Relaxed crystal structures

Ag4SO4 (I-42m), relaxed in r2SCAN:
{"group": "I-42m", "cell": {"a": 8.195, "c": 4.137}, "sites": [["Ag", "8f", 0.334, 0, 0], ["S", "2b", 0, 0, 0.5], ["O", "8i", 0.1064, 0.1064, 0.2992]]}

Hg4SO4 (C222), relaxed in r2SCAN:
{"group": "C222", "cell": {"a": 13.269, "b": 6.965, "c": 4.234}, "sites": [["Hg", "4e", 0.098, 0, 0], ["Hg", "4e", 0.2975, 0, 0], ["S", "2c", 0.5, 0, 0.5], ["O", "8l", 0.4349, 0.1265, 0.3043]]}

Hg3O(SO4) (C2), relaxed in r2SCAN:
{"group": "C2", "cell": {"a": 6.23, "b": 10.821, "c": 4.732, "beta": 79.87}, "sites": [["Hg", "2a", 0, 0.1414, 0], ["Hg", "4c", 0.2076, 0.9263, 0.0364], ["O", "2a", 0, 0.3319, 0], ["S", "2b", 0, 0.6364, 0.5], ["O", "4c", 0.0987, 0.7147, 0.2539], ["O", "4c", 0.8241, 0.5572, 0.4217]]}

Hg4SO4 (P1), relaxed in r2SCAN:
{"group": "P1", "cell": {"a": 6.004, "b": 6.518, "c": 5.064, "alpha": 98.16, "beta": 77.79, "gamma": 73.72}, "sites": [["Hg", "1a", 0.625, 0.68, 0.053], ["Hg", "1a", 0.185, 0.898, 0.0419], ["Hg", "1a", 0.7948, 0.074, 0.8888], ["Hg", "1a", 0.442, 0.2234, 0.6593], ["S", "1a", 0.0176, 0.4847, 0.36], ["O", "1a", 1.0127, 0.484, 0.0622], ["O", "1a", 0.7827, 0.4804, 0.5145], ["O", "1a", 0.2123, 0.2781, 0.3518], ["O", "1a", 0.076, 0.6763, 0.4757]]}

Hg3SO4 (P1), no spin, relaxed in r2SCAN:
{"group": "P1", "cell": {"a": 5.251, "b": 5.86, "c": 5.323, "alpha": 95.51, "beta": 87.17, "gamma": 109.75}, "sites": [["Hg", "1a", 0, 0, 0], ["Hg", "1a", 0.2447, 0.701, 0.097], ["Hg", "1a", 0.7182, 0.2538, 0.8652], ["S", "1a", 0.6056, 0.5563, 0.464], ["O", "1a", 0.412, 0.4339, 0.2516], ["O", "1a", 0.4717, 0.4626, 0.7096], ["O", "1a", 0.8486, 0.485, 0.4274], ["O", "1a", 0.6625, 0.8195, 0.4693]]}

AgPb3O6 (C2/m), relaxed in r2SCAN:
{"group": "C2/m", "cell": {"a": 5.968, "b": 10.373, "c": 6.374, "beta": 99.25}, "sites": [["Pb", "2b", 0, 0.5, 0], ["Pb", "4g", 0, 0.171, 0], ["Ag", "2c", 0, 0, 0.5], ["O", "4i", -0.1283, 0, 0.1751], ["O", "8j", 0.3566, 0.1634, 0.1611]]}

PbO2 (P-3m1), no spin, relaxed in r2SCAN:
{"group": "P-3m1", "cell": {"a": 3.376, "c": 4.611}, "sites": [["Pb", "1a", 0, 0, 0], ["O", "2d", "1/3", "2/3", 0.2249]]}

Hg3O(SO4) (Cm), no spin, relaxed in r2SCAN:
{"group": "Cm", "cell": {"a": 11.112, "b": 6.173, "c": 5.295, "beta": 58.91}, "sites": [["Hg", "2a", 0.1435, 0, 0], ["Hg", "4b", 0.938, 0.2181, -0.0291], ["O", "2a", 0.3425, 0, 0.9333], ["S", "2a", 0.6069, 0, 0.2703], ["O", "2a", 0.7251, 0, -0.0428], ["O", "2a", 0.4717, 0, 0.2734], ["O", "4b", 0.6162, 0.1988, 0.417]]}

Hg3O(SO4) (Cm), relaxed in r2SCAN:
{"group": "Cm", "cell": {"a": 11.112, "b": 6.173, "c": 5.295, "beta": 58.91}, "sites": [["Hg", "2a", 0.1435, 0, 0], ["Hg", "4b", 0.938, 0.2181, 0.9708], ["O", "2a", 0.3425, 0, 0.9332], ["S", "2a", 0.6069, 0, 0.2702], ["O", "2a", 0.7251, 0, 0.9571], ["O", "2a", 0.4717, 0, 0.2733], ["O", "4b", 0.6162, 0.1988, 0.4169]]}

Hg3O(SO4) (R3m), no spin, relaxed in r2SCAN:
{"group": "R3m", "cell": {"a": 6.226, "c": 12.933}, "sites": [["Hg", "9b", 0.1456, 0.8544, 0], ["S", "3a", 0, 0, 0.7527], ["O", "3a", 0, 0, 0.2881], ["O", "3a", 0, 0, 0.6389], ["O", "9b", 0.2031, 0.7969, 0.4592]]}

Hg2SO4 (I-4m2), relaxed in r2SCAN:
{"group": "I-4m2", "cell": {"a": 6.348, "c": 6.442}, "sites": [["Hg", "4e", 0, 0, 0.199], ["S", "2c", 0, 0.5, 0.25], ["O", "8i", 0.3126, 0, 0.6107]]}

Hg2SO4 (P2), no spin, relaxed in r2SCAN:
{"group": "P2", "cell": {"a": 5.159, "b": 4.147, "c": 6.034, "beta": 92.57}, "sites": [["Hg", "2e", -0.1117, 0, 0.8085], ["S", "1d", 0.5, 0.3774, 0.5], ["O", "2e", 0.2644, 0.1621, 0.5156], ["O", "2e", 0.5261, 0.563, 0.7058]]}

LiAg2O2 (P2/m), relaxed in r2SCAN:
{"group": "P2/m", "cell": {"a": 5.632, "b": 2.958, "c": 5.705, "beta": 118.91}, "sites": [["Ag", "1a", 0, 0, 0], ["Ag", "1e", 0.5, 0.5, 0], ["Li", "1g", 0.5, 0, 0.5], ["O", "2n", 0.3051, 0.5, 0.2289]]}
